Relaxed crystal structures

Ca4CuIn12 (Im-3m), relaxed in r2SCAN:
{"group": "Im-3m", "cell": {"a": 9.487}, "sites": [["Ca", "8c", 0.25, 0.25, 0.25], ["Cu", "2a", 0, 0, 0], ["In", "12d", 0.25, 0, 0.5], ["In", "12e", 0.2807, 0, 0]]}

CaIn3 (Pm-3m), no spin, relaxed in r2SCAN:
{"group": "Pm-3m", "cell": {"a": 4.681}, "sites": [["Ca", "1a", 0, 0, 0], ["In", "3c", 0, 0.5, 0.5]]}

In24Sn5 (I-43m), relaxed in r2SCAN:
{"group": "I-43m", "cell": {"a": 11.606}, "sites": [["In", "24g", 0.0985, 0.0985, 0.2923], ["In", "24g", 0.1375, 0.1375, 0.5603], ["Sn", "2a", 0, 0, 0], ["Sn", "8c", 0.3487, 0.3487, 0.3487]]}

In24Sn5 (I4/m), relaxed in r2SCAN:
{"group": "I4/m", "cell": {"a": 17.221, "c": 5.252}, "sites": [["Sn", "2a", 0, 0, 0], ["Sn", "8h", 0.1382, 0.3445, 0], ["In", "8h", 0.0345, 0.5866, 0], ["In", "8h", 0.0684, 0.1727, 0], ["In", "8h", 0.1044, 0.7586, 0], ["In", "8h", 0.2064, 0.517, 0], ["In", "8h", 0.2767, 0.6885, 0], ["In", "8h", 0.3792, 0.4492, 0]]}
